Relaxed structures: amorphous Ge37Sb25Te38

A learned potential made each cell by melting and quenching, and DFT then relaxed it at 0 K.

A cell of the glass, with its volume free (Ge36Sb24Te37), relaxed in r2SCAN+rVV10:
97
Lattice="14.415 0 0 0 14.415 0 0 0 14.415" pbc="T T T"
Te 6.993 5.424 0.122
Ge 0.668 4.558 0.176
Sb 13.137 0.997 0.285
Te 9.064 1.825 0.254
Ge 14.216 6.854 0.568
Te 9.965 12.149 0.552
Sb 4.251 5.588 0.751
Ge 1.345 0.973 1.077
Sb 1.46 8.921 1.12
Ge 11.098 9.662 1.148
Te 5.188 1.608 1.28
Te 13.615 11.728 1.305
Te 8.826 8.181 1.609
Sb 10.45 5.122 1.7
Sb 7.42 12.502 1.705
Ge 11.144 0.604 2.253
Ge 5.145 9.776 2.272
Ge 7.636 1.71 2.446
Te 3.576 11.898 2.393
Sb 1.166 3.278 2.509
Te 12.599 6.799 2.624
Sb 3.604 7.637 2.678
Sb 4.065 3.67 2.908
Te 11.956 3.071 3.094
Ge 0.54 13.423 3.103
Te 7.963 3.941 3.732
Te 0.054 9.286 3.742
Ge 7.014 10.65 3.661
Te 8.319 14.155 3.944
Te 12.679 14.141 4.317
Sb 8.768 8.784 4.391
Te 10.637 10.966 4.498
Ge 0.903 11.538 4.927
Sb 1.513 6.97 4.993
Te 6.166 6.39 5.333
Te 2.406 0.656 5.377
Ge 10.096 3.158 5.472
Te 10.637 5.811 5.66
Sb 5.853 3.602 5.79
Sb 6.636 12.155 5.841
Ge 12.231 8.972 6.03
Sb 3.355 12.38 5.964
Sb 3.078 9.134 6.132
Te 3.178 5.096 6.758
Ge 9.374 11.806 6.843
Ge 0.152 0.315 6.892
Te 13.63 11.199 7.03
Te 10.524 14.305 6.957
Te 14.057 3.034 7.101
Te 14.145 6.991 7.262
Te 6.764 9.73 7.411
Ge 4.917 7.53 7.477
Te 8.153 3.381 7.675
Ge 9.785 6.395 8.073
Te 10.613 8.891 8.269
Sb 1.15 9.27 8.315
Ge 8.792 0.968 8.63
Ge 1.694 3.986 8.576
Te 6.364 14.311 8.601
Ge 7.211 6.85 8.787
Te 2.881 12.314 8.826
Ge 1.617 0.273 9.02
Te 3.488 2.141 9.087
Sb 12.018 2.67 9.186
Ge 11.274 5.204 9.712
Ge 5.213 10.164 9.907
Te 5.995 4.834 10.057
Te 3.057 7.579 10.238
Te 9.083 11.682 10.334
Ge 6.562 12.317 10.374
Sb 13.33 6.823 10.466
Ge 0.721 4.87 10.68
Ge 12.418 10.236 10.811
Te 7.18 8.385 11.02
Te 12.107 13.047 10.967
Ge 13.823 2.871 11.131
Sb 9.339 1.815 11.231
Ge 0.904 0.914 11.314
Sb 6.387 1.799 11.283
Sb 9.446 4.805 11.633
Te 0.659 10.45 11.719
Ge 5.193 6.674 11.849
Ge 9.598 13.382 12.34
Sb 4.153 10.518 12.627
Ge 13.878 13.933 12.635
Sb 2.544 4.593 12.654
Ge 2.326 8.497 12.709
Te 6.49 13.677 12.664
Te 10.962 8.958 12.853
Sb 2.784 1.692 13.057
Ge 12.656 6.931 13.052
Ge 13.17 3.346 13.482
Ge 11.296 4.926 13.553
Ge 0.699 12.157 13.693
Ge 6.771 2.881 13.787
Sb 3.26 12.796 14.099
Te 6.307 9.709 14.321

A cell of the glass, with its volume free (Ge38Sb26Te39), relaxed in r2SCAN+rVV10:
103
Lattice="14.7541 0 0 0 14.7541 0 0 0 14.7541" pbc="T T T"
Te 1.661 11.255 0.11
Sb 14.144 3.661 0.195
Te 1.925 6.711 0.206
Sb 11.587 0.597 0.413
Te 12.68 7.86 0.474
Te 12.902 12.545 0.591
Ge 8.924 14.68 0.666
Ge 3.171 2.405 0.86
Ge 9.935 5.282 1.217
Te 8.867 8.816 1.165
Ge 0.69 13.572 1.221
Ge 7.524 1.927 1.329
Ge 14.423 5.995 1.697
Ge 13.867 9.874 1.816
Ge 5.196 1.697 2.231
Ge 1.114 2.146 2.371
Sb 6.351 9.412 2.373
Sb 8.726 12.529 2.367
Ge 10.89 7.318 2.505
Te 5.371 6.793 2.691
Te 4.534 13.963 2.743
Ge 11.447 12.58 2.802
Te 8.946 3.498 2.891
Ge 2.768 10.839 3.077
Te 1.992 4.545 3.288
Te 1.105 8.605 3.317
Ge 2.44 0.284 3.976
Te 12.283 10.323 4.032
Te 0.946 12.773 3.971
Te 12.189 14.717 4.081
Te 12.782 5.835 4.384
Sb 7.774 14.399 4.378
Te 5.216 3.174 4.458
Ge 7.036 5.274 4.462
Ge 9.556 10.109 4.495
Ge 3.678 7.246 4.905
Ge 6.64 10.219 5.008
Ge 0.232 4.708 5.197
Te 9.531 7.515 5.44
Ge 14.183 8.213 5.534
Te 4.024 9.892 5.505
Ge 10.126 14.247 5.617
Te 14.632 2.244 6.024
Te 3.6 0.305 6.427
Sb 6.996 12.609 6.522
Te 8.624 3.439 6.601
Ge 7.317 8.369 6.58
Sb 9.872 11.787 6.72
Ge 6.348 1.68 6.753
Te 5.53 6.449 6.791
Te 0.518 10.803 6.948
Te 1.127 6.445 7.049
Ge 12.6 11.211 7.315
Sb 2.564 2.809 7.451
Sb 10.156 1.174 7.69
Sb 12.635 3.827 7.696
Ge 3.04 12.654 7.941
Te 12.279 8.702 8.058
Sb 13.486 14.474 8.257
Te 5.258 3.248 8.72
Te 7.833 14.713 8.677
Ge 8.494 4.439 9.042
Ge 0.117 4.722 9.047
Te 10.787 5.704 9.049
Ge 8.048 8.507 8.959
Ge 1.211 14.013 9.094
Sb 0.461 9.303 9.377
Ge 12.55 12.331 9.522
Ge 1.979 1.501 9.734
Ge 10.272 9.356 9.658
Te 3.177 10.13 9.836
Sb 9.935 12.049 9.902
Sb 12.594 1.932 9.954
Te 4.814 13.606 9.952
Sb 7.002 6.365 10.211
Te 6.854 10.466 10.223
Te 3.283 6.228 10.72
Te 8.86 2.549 10.795
Sb 4.225 1.815 11.179
Ge 0.147 2.198 11.183
Te 13.911 6.076 11.232
Ge 11.103 4.142 11.334
Ge 0.866 13.082 11.323
Sb 13.948 11.035 11.369
Ge 3.177 12.206 11.43
Sb 9.163 6.119 12.128
Ge 2.989 4.123 12.23
Sb 10.585 8.572 12.173
Te 11.541 0.039 12.407
Ge 0.485 4.199 12.545
Sb 2.116 8.106 12.472
Sb 8.061 9.889 12.781
Sb 9.968 12.095 12.929
Sb 7.844 14.037 13.03
Sb 0.126 0.254 13.078
Te 4.678 8.873 13.488
Ge 4.026 11.387 13.609
Te 3.004 0.504 13.717
Te 6.897 3.274 13.903
Te 11.311 3.579 14.362
Sb 4.108 4.73 14.584
Sb 7.715 6.053 14.623
Te 6.237 12.309 14.685

A cell of the glass, with its volume free (Ge36Sb24Te37), relaxed in r2SCAN+rVV10:
97
Lattice="14.4099 0 0 0 14.4099 0 0 0 14.4099" pbc="T T T"
Ge 0.452 8.885 0.106
Te 13.8 11.317 0.584
Te 12.473 4.668 0.771
Te 6.289 11.757 0.828
Ge 0.661 4.925 0.875
Ge 8.888 8.924 1.121
Te 1.841 2.592 1.27
Te 8.505 6.32 1.475
Te 11.526 8.994 1.483
Ge 4.204 10.142 1.503
Sb 12.142 0.729 1.627
Sb 9.33 1.23 1.854
Te 4.482 5.082 1.988
Sb 6.436 3.011 2.196
Te 2.247 7.984 2.219
Ge 11.231 6.624 2.849
Te 4.926 0.755 2.892
Ge 12.634 3.101 2.97
Ge 0.792 6.03 3.134
Ge 6.424 6.434 3.064
Te 2.731 11.822 3.136
Ge 8.036 9.847 3.316
Ge 6.998 12.185 3.32
Te 10.666 11.813 3.506
Ge 13.002 13.175 3.485
Ge 8.884 13.762 3.739
Te 5.635 8.811 3.758
Te 10.234 3.733 3.966
Te 2.133 4.128 4.357
Ge 13.237 6.796 4.486
Ge 2.194 9.537 4.555
Te 13.829 9.474 4.66
Te 9.862 8.335 4.789
Ge 14.139 3.362 5.092
Sb 5.137 12.127 5.347
Ge 5.684 0.382 5.385
Te 6.766 5.231 5.361
Te 12.1 0.32 5.623
Sb 0.478 0.834 5.684
Te 8.27 0.902 6
Ge 10.853 4.729 6.337
Ge 8.965 6.393 6.312
Te 4.262 2.271 6.539
Ge 13.314 5.312 6.558
Sb 10.916 11.871 6.688
Te 7.484 11.35 6.982
Sb 13.821 11.336 6.959
Sb 1.85 6.196 7.399
Te 2.672 10.503 7.546
Sb 5.803 8.395 7.573
Sb 7.326 3.122 7.862
Ge 10.188 9.514 8.145
Ge 8.307 7.8 8.216
Te 10.2 3.1 8.321
Sb 0.971 1.299 8.473
Te 11.994 7.595 8.493
Sb 4.503 5.91 8.63
Te 4.315 13.574 8.675
Ge 1.669 8.438 8.859
Ge 13.805 9.433 8.929
Sb 7.652 13.538 8.856
Ge 3.761 1.754 9.199
Te 10.657 13.402 9.304
Ge 13.609 3.138 9.38
Sb 14.284 13.27 9.573
Ge 0.995 4.887 9.663
Sb 5.41 9.634 10.146
Sb 7.861 6.098 10.158
Ge 10.719 10.881 10.231
Sb 2.516 12.05 10.167
Te 6.621 2.013 10.348
Ge 3.523 7.755 10.357
Sb 10.486 5.393 11.043
Sb 3.168 4.088 11.346
Te 13.103 10.498 11.254
Te 14.19 6.487 11.421
Te 7.065 12.337 11.46
Sb 9.44 1.426 11.849
Ge 6.914 8.037 11.752
Te 13.956 2.415 11.992
Ge 9.27 11.185 12.144
Ge 13.723 14.151 12.16
Sb 6.138 4.507 12.381
Te 3.089 14.053 12.621
Ge 3.296 7.486 12.781
Te 10.97 7.517 12.847
Ge 2.115 2.188 12.965
Ge 8.794 8.968 13.035
Ge 1.648 5.693 13.073
Te 9.196 3.901 13.191
Te 2.54 9.97 13.246
Ge 11.574 0.332 13.285
Sb 5.657 7.049 13.903
Te 5.691 2.181 14.001
Sb 8.031 14.372 13.968
Te 10.339 12.508 14.164
Sb 0.825 13.699 14.368

A cell of the glass, with its volume free (Ge38Sb26Te39), relaxed in r2SCAN+rVV10:
103
Lattice="14.757 0 0 0 14.757 0 0 0 14.757" pbc="T T T"
Te 12.346 9.265 0.116
Ge 12.138 11.878 0.247
Ge 0.576 13.147 0.786
Ge 8.071 1.327 0.892
Ge 1.754 5.419 1.04
Te 13.288 5.752 1.148
Te 9.708 12.36 1.053
Sb 10.451 0.311 1.489
Sb 4.4 4.277 1.491
Te 13.44 1.827 1.573
Ge 1.28 0.917 1.716
Te 2.584 11.536 1.822
Te 7.12 5.19 1.856
Te 6.337 11.592 2.044
Ge 5.826 8.954 2.186
Te 13.552 11.952 2.495
Sb 4.341 1.353 2.555
Te 8.452 8.528 2.754
Ge 6.96 1.477 3.084
Ge 4.354 13.143 3.087
Ge 13.187 3.995 3.268
Ge 12.601 7.84 3.323
Te 0.735 8.339 3.359
Te 1.117 3.733 3.714
Ge 8.212 11.072 3.997
Ge 12.938 14.24 4.02
Te 0.92 14.416 4.066
Te 10.046 3.897 4.255
Te 4.283 6.048 4.256
Sb 4.313 8.909 4.379
Te 7.522 14.079 4.482
Sb 7.285 3.607 4.723
Sb 10.223 6.814 4.733
Te 11.353 9.862 4.875
Te 3.957 2.012 5.279
Sb 1.579 6.184 5.278
Sb 0.709 10.231 5.453
Te 4.163 12.248 5.582
Ge 6.248 10.392 5.683
Te 13.063 6.423 5.848
Sb 9.799 0.448 5.869
Ge 0.925 1.882 5.894
Ge 13.287 9.019 6.446
Te 12.858 12.733 6.363
Te 12.883 2.18 6.517
Sb 8.549 8.366 6.641
Sb 5.641 0.127 6.948
Sb 2.43 8.589 7.125
Te 6.669 6.371 7.218
Te 7.908 2.071 7.251
Sb 9.967 12.821 7.577
Ge 1.439 3.481 7.931
Ge 13.214 0.045 8.008
Te 3.393 5.287 8.1
Te 1.151 14.477 8.104
Ge 6.045 10.683 8.182
Te 10.587 4.902 8.625
Te 7.166 13.026 8.797
Ge 0.134 5.326 8.917
Ge 0.664 7.786 8.984
Te 13.322 9.338 9.011
Sb 3.458 10.635 8.993
Sb 9.693 9.045 9.191
Te 4.611 1.767 9.278
Ge 11.229 14.358 9.707
Ge 1.977 1.689 9.761
Sb 6.97 5.485 9.851
Ge 12.773 4.766 9.991
Ge 7.228 9.569 10.04
Ge 9.407 6.587 10.207
Te 12.858 2.259 10.775
Sb 2.177 5.067 10.751
Sb 0.892 12.625 10.755
Te 3.775 13.1 10.893
Ge 5.976 7.667 10.953
Ge 3.857 8.947 11.048
Te 8.154 2.021 11.07
Te 12.45 12.389 11.15
Sb 1.523 7.838 11.591
Sb 7.044 11.381 12.023
Sb 9.243 14.362 12.008
Ge 5.655 1.242 12.084
Te 12.859 6.238 12.101
Sb 0.754 0.466 12.196
Ge 10.239 6.523 12.584
Sb 10.654 9.222 12.623
Ge 9.498 4.064 12.716
Ge 4.748 10.319 12.93
Ge 11.651 2.764 13.077
Te 0.831 11.053 13.273
Sb 6.97 7.164 13.391
Ge 13.121 13.683 13.438
Sb 3.344 14.587 13.365
Te 5.467 3.605 13.549
Ge 11.166 0.441 13.678
Te 1.51 3.596 13.754
Sb 8.231 9.721 14.031
Ge 3.208 11.949 13.968
Te 6.944 14.346 14.042
Ge 13.651 3.683 14.309
Ge 7.911 3.575 14.634
Ge 5.005 8.478 14.601
Te 2.494 7.817 14.659

A cell of the glass, with its volume free (Ge36Sb24Te37), relaxed in r2SCAN+rVV10:
97
Lattice="14.4693 0 0 0 14.4693 0 0 0 14.4693" pbc="T T T"
Te 0.696 9.635 0.088
Sb 10.442 12.541 0.306
Te 5.949 2.438 0.523
Te 4.256 7.222 0.478
Te 3.158 12.801 0.473
Ge 12.208 1.825 0.601
Te 8.005 6.418 0.69
Te 6.528 10.919 0.734
Ge 13.77 14.325 0.897
Te 9.558 1.56 1.056
Te 11.444 8.054 1.324
Sb 12.7 4.315 1.652
Ge 12.482 12.566 2.039
Sb 1.164 4.727 2.128
Ge 13.936 8.74 2.247
Te 1.187 0.919 2.344
Ge 4.255 10.705 2.286
Sb 8.265 9.428 2.618
Sb 7.414 13.822 2.848
Ge 7.917 5.296 3.008
Ge 9.033 3.049 3.189
Ge 13.478 10.846 3.493
Ge 0.638 6.92 3.641
Te 5.486 4.873 3.751
Ge 11.528 6.317 3.848
Te 11.807 14.446 3.761
Te 5.846 8.705 3.854
Te 4.866 12.934 3.87
Sb 1.459 11.696 4.104
Te 11.397 3.583 4.261
Sb 3.925 1.695 4.528
Sb 8.564 11.658 4.505
Ge 14.166 0.92 4.579
Te 2.116 3.897 4.671
Te 9.058 6.954 4.725
Te 7.994 1.331 4.933
Sb 2.951 7.641 4.978
Sb 11.747 10.11 5.416
Ge 5.882 3.175 5.83
Sb 13.522 6.385 5.755
Sb 6.048 11.044 5.802
Ge 1.6 9.751 5.883
Ge 0.845 13.639 5.852
Ge 14.047 3.051 6.114
Ge 13.827 8.903 6.563
Sb 11.433 12.668 6.677
Sb 3.043 0.241 6.913
Ge 8.379 4.491 6.871
Te 8.483 9.499 7.195
Te 6.977 13.427 7.507
Te 2.586 6.676 7.597
Te 11.884 2.015 7.65
Ge 13.845 13.016 7.717
Ge 4.327 4.634 7.808
Te 10.749 6.002 7.824
Te 1.63 2.522 7.942
Te 6.512 6.269 7.926
Te 2.868 10.747 7.939
Ge 8.301 11.603 8.754
Ge 13.75 9.188 8.992
Ge 10.705 11.871 9.083
Te 8.551 2.89 9.188
Ge 13.14 0.345 9.261
Sb 0.638 11.436 9.501
Ge 11.189 3.913 9.64
Sb 9.521 7.946 9.561
Te 14.132 5.21 9.886
Ge 11.508 9.698 9.869
Ge 8.046 5.417 10.031
Te 5.232 1.535 10.103
Ge 4.302 3.974 10.364
Sb 0.882 1.193 10.476
Sb 10.95 14.013 10.619
Ge 0.281 7.682 10.689
Te 4.446 12.351 10.741
Ge 6.985 11.448 10.879
Te 2.854 7.788 11.104
Te 6.769 8.927 11.581
Te 6.134 5.238 11.905
Ge 3.967 0.23 12.105
Sb 0.037 3.495 12.109
Te 10.631 6.344 12.081
Ge 11.953 10.119 12.214
Te 8.14 13.246 12.339
Te 11.602 2.252 12.527
Sb 7.462 2.788 12.616
Te 2.895 3.881 12.644
Ge 12.105 12.593 12.589
Ge 13.639 8.426 12.802
Sb 3.058 10.891 12.801
Te 0.071 13.588 12.963
Ge 2.137 6.565 13.432
Ge 5.124 9.305 13.634
Sb 9.664 4.286 13.947
Ge 12.623 6.428 13.888
Sb 9.948 9.792 13.924
Sb 5.773 14.108 14.154

A cell of the glass, with its volume free (Ge38Sb26Te39), relaxed in r2SCAN+rVV10:
103
Lattice="14.7518 0 0 0 14.7518 0 0 0 14.7518" pbc="T T T"
Te 4.134 7.149 0.806
Te 12.218 13.367 0.799
Sb 8.233 14.21 0.769
Ge 9.75 7.653 0.954
Sb 0.626 10.196 1.04
Sb 3.515 10.554 1.062
Sb 11.081 5.298 1.188
Sb 1.45 2.418 1.298
Sb 6.523 4.877 1.337
Sb 2.795 13.34 1.498
Te 13.471 2.869 1.99
Sb 9.027 3.437 2.011
Te 11.748 10.142 2.146
Ge 7.594 10.684 2.411
Sb 6.686 1.061 2.595
Ge 10.266 14.195 2.633
Sb 0.412 12.356 2.913
Te 2.943 4.361 2.966
Te 0.34 7.645 2.98
Sb 7.871 8.041 2.979
Ge 9.763 11.741 3.078
Sb 4.626 14.081 3.607
Ge 13.16 0.748 3.72
Ge 11.683 5.748 3.73
Ge 3.903 10.311 3.681
Ge 5.857 11.77 3.864
Ge 11.551 8.207 3.953
Te 1.121 1.006 4.309
Sb 4.721 7.919 4.484
Ge 1.196 5.679 4.573
Te 8.172 0.222 4.83
Ge 1.97 11.366 4.831
Ge 13.613 4.729 4.946
Ge 3.81 2.678 5.023
Te 6.153 3.936 4.951
Ge 9.482 8.642 5.102
Sb 9.514 4.97 5.188
Sb 13.73 8.732 5.314
Ge 9.303 11.036 5.402
Ge 12.973 2.408 5.669
Te 12.743 13 5.707
Ge 2.543 7.368 5.987
Ge 6.964 11.421 6.011
Sb 2.281 13.803 6.029
Ge 5.805 9.292 6.496
Ge 7.512 2.238 6.584
Te 10.597 2.848 6.758
Sb 1.461 9.712 6.909
Te 13.531 6.436 6.982
Ge 10.821 11.907 7.099
Sb 9.803 7.03 7.201
Te 2.577 3.709 7.258
Ge 14.667 13.916 7.284
Te 5.557 0.398 7.388
Sb 14.469 1.802 7.814
Ge 7.316 7.849 7.775
Ge 3.099 6.138 8.061
Te 12.148 9.999 8.245
Te 3.979 10.09 8.267
Te 5.757 5.825 8.527
Sb 6.868 12.553 8.454
Te 9.483 13.595 8.586
Sb 3.007 13.512 9.318
Te 0.361 12.625 9.547
Te 7.843 9.658 9.643
Te 12.486 1.189 9.708
Sb 5.406 1.996 9.742
Sb 11.377 3.777 9.85
Te 0.22 8.652 9.991
Ge 2.041 6.699 10.349
Te 8.563 3.543 10.406
Te 14.643 4.981 10.382
Ge 10.509 10.038 10.383
Te 2.63 1.447 10.458
Ge 6.585 6.375 11.092
Te 10.877 7.463 11.276
Te 6.665 0.229 11.545
Ge 13.51 7.163 11.564
Te 4.935 8.49 11.724
Sb 4.188 12.623 11.911
Te 4.566 4.67 12.001
Te 10.424 14.561 12.022
Te 2.151 10.717 12.212
Te 12.965 11.066 12.258
Ge 14.552 3.112 12.382
Ge 7.877 2.336 12.68
Te 11.902 3.994 12.725
Ge 2.977 0.114 12.783
Ge 2.981 6.799 12.918
Te 8.998 10.82 13.033
Ge 11.053 12.484 13.388
Te 0.438 14.571 13.398
Ge 0.331 11.901 13.686
Ge 5.927 3.405 13.87
Ge 11.3 8.845 13.889
Sb 11.837 1.346 14.014
Te 7.894 6.481 14.09
Te 13.751 7.373 14.094
Te 1.226 4.551 14.17
Ge 5.962 8.423 14.198
Te 4.368 1.413 14.732
Ge 9.283 1.778 14.697
Sb 6.604 11.072 14.709
